Relaxed crystal structures

Li2PuO3 (Cmmm), relaxed in r2SCAN:
{"group": "Cmmm", "cell": {"a": 4.438, "b": 9.542, "c": 3.508}, "sites": [["Li", "4i", 0, 0.1574, 0], ["Pu", "2c", 0.5, 0, 0.5], ["O", "2d", 0, 0, 0.5], ["O", "4i", 0, 0.3559, 0]]}

Li10Hg2O7 (Fmm2), relaxed in r2SCAN:
{"group": "Fmm2", "cell": {"a": 4.661, "b": 35.767, "c": 4.65}, "sites": [["O", "4a", 0, 0, 0.42], ["Hg", "8c", 0, 0.0461, 0.1755], ["O", "8c", 0, 0.0959, -0.0155], ["Li", "16e", 0.2509, 0.1225, 0.2366], ["O", "8c", 0, 0.1545, 0.4906], ["Li", "16e", 0.2499, 0.1863, 0.2411], ["O", "8c", 0, 0.2181, -0.0089], ["Li", "8b", 0.25, 0.25, 0.241]]}

Li2HgO2 (Amm2), relaxed in r2SCAN:
{"group": "Amm2", "cell": {"a": 22.317, "b": 4.871, "c": 4.859}, "sites": [["O", "2a", 0, 0, 0.415], ["Hg", "4c", 0.074, 0, 0.1845], ["O", "4c", 0.1542, 0, 0.0081], ["Li", "8f", 0.1947, 0.2508, 0.2608], ["O", "4c", 0.2338, 0, 0.5124], ["Hg", "4c", 0.322, 0, 0.5106], ["O", "4c", 0.4102, 0, 0.5085], ["Li", "8f", 0.449, 0.25, 0.2585], ["O", "2b", 0.5, 0, 0.0086]]}

Li2HgO2 (Pmm2), relaxed in r2SCAN:
{"group": "Pmm2", "cell": {"a": 22.415, "b": 3.467, "c": 3.428}, "sites": [["O", "1a", 0, 0, 0.575], ["Hg", "2e", 0.0752, 0, 0.2655], ["O", "2e", 0.1562, 0, 0.0331], ["Li", "2e", 0.1983, 0, 0.5378], ["Li", "2f", 0.1942, 0.5, 0.0368], ["O", "2f", 0.2351, 0.5, 0.5399], ["Hg", "2f", 0.3229, 0.5, 0.5362], ["O", "2f", 0.4107, 0.5, 0.5322], ["Li", "2e", 0.4491, 0, 0.5322], ["Li", "2f", 0.4493, 0.5, 0.0323], ["O", "1c", 0.5, 0, 0.0324]]}

Li8V2O9 (P-1), relaxed in r2SCAN:
{"group": "P-1", "cell": {"a": 5.512, "b": 5.734, "c": 7.471, "alpha": 69.15, "beta": 100.65, "gamma": 116.7}, "sites": [["O", "1a", 0, 0, 0], ["V", "2i", 0.7487, 0.2886, 0.3175], ["O", "2i", 0.5783, 0.115, 0.1535], ["O", "2i", 0.0678, 0.4886, 0.2194], ["O", "2i", 0.6266, 0.5042, 0.3386], ["O", "2i", 0.8009, 0.0753, 0.53], ["Li", "2i", 0.2572, 0.3069, 0.4514], ["Li", "2i", 0.3681, 0.1912, 0.8981], ["Li", "2i", 0.9683, 0.2716, 0.0443], ["Li", "2i", 0.1822, 0.8784, 0.2288]]}

Li2ZnO2 (F-43m), relaxed in r2SCAN:
{"group": "F-43m", "cell": {"a": 9.258}, "sites": [["Li", "16e", 0.1142, 0.1142, 0.1142], ["Li", "16e", 0.8558, 0.8558, 0.8558], ["Zn", "16e", 0.38, 0.38, 0.38], ["O", "4a", 0, 0, 0], ["O", "4b", 0.5, 0.5, 0.5], ["O", "24g", 0.0089, 0.25, 0.25]]}

Li10Zn2O7 (I-4m2), relaxed in r2SCAN:
{"group": "I-4m2", "cell": {"a": 3.222, "c": 32.11}, "sites": [["O", "2a", 0, 0, 0], ["Zn", "4f", 0, 0.5, 0.0353], ["O", "4e", 0, 0, 0.4265], ["O", "4e", 0, 0, 0.1431], ["O", "4e", 0, 0, 0.2856], ["Li", "4f", 0, 0.5, 0.1111], ["Li", "4f", 0, 0.5, 0.897], ["Li", "4f", 0, 0.5, 0.18], ["Li", "4f", 0, 0.5, 0.8226], ["Li", "2c", 0, 0.5, 0.25], ["Li", "2d", 0, 0.5, 0.75]]}

Li10Ag2O7 (I-4m2), relaxed in r2SCAN:
{"group": "I-4m2", "cell": {"a": 3.238, "c": 33.928}, "sites": [["Li", "2a", 0, 0, 0], ["Li", "2b", 0, 0, 0.5], ["Li", "4e", 0, 0, 0.0664], ["Li", "4e", 0, 0, 0.1321], ["Li", "4e", 0, 0, 0.3621], ["Li", "4e", 0, 0, 0.4316], ["Ag", "4e", 0, 0, 0.2085], ["O", "2c", 0, 0.5, 0.25], ["O", "4f", 0, 0.5, 0.0337], ["O", "4f", 0, 0.5, 0.1649], ["O", "4f", 0, 0.5, 0.6011]]}
